Relaxed crystal structures

Li2Mn2O5 (C2), relaxed in r2SCAN+U:
{"group": "C2", "cell": {"a": 5.047, "b": 13.883, "c": 4.971, "beta": 111.38}, "sites": [["Mn", "2a", 0, 0, 0], ["Mn", "2a", 0, 0.5895, 0], ["Mn", "2a", 0, 0.7931, 0], ["Mn", "2b", 0, 0.8943, 0.5], ["Li", "2a", 0, 0.2035, 0], ["Li", "2b", 0, 0.1037, 0.5], ["Li", "2b", 0, 0.3051, 0.5], ["Li", "2b", 0, 0.6861, 0.5], ["O", "4c", 0.2082, 0.8929, 0.25], ["O", "4c", 0.256, 0.0903, 0.2128], ["O", "4c", 0.2874, 0.3, 0.2509], ["O", "4c", 0.2857, 0.5002, 0.2392], ["O", "4c", 0.2235, 0.693, 0.2261]]}

LiMn2BO6 (Fdd2), relaxed in r2SCAN+U:
{"group": "Fdd2", "cell": {"a": 16.503, "b": 5.142, "c": 8.094}, "sites": [["Mn", "16b", 0.0845, 1.0071, 0], ["B", "8a", 0, 0, 0.3504], ["Li", "8a", 0, 0, 0.6574], ["O", "16b", -0.0008, 0.2657, 0.9703], ["O", "16b", 0.0727, 0.0205, 0.2447], ["O", "16b", 0.0962, 1.0176, 0.7811]]}
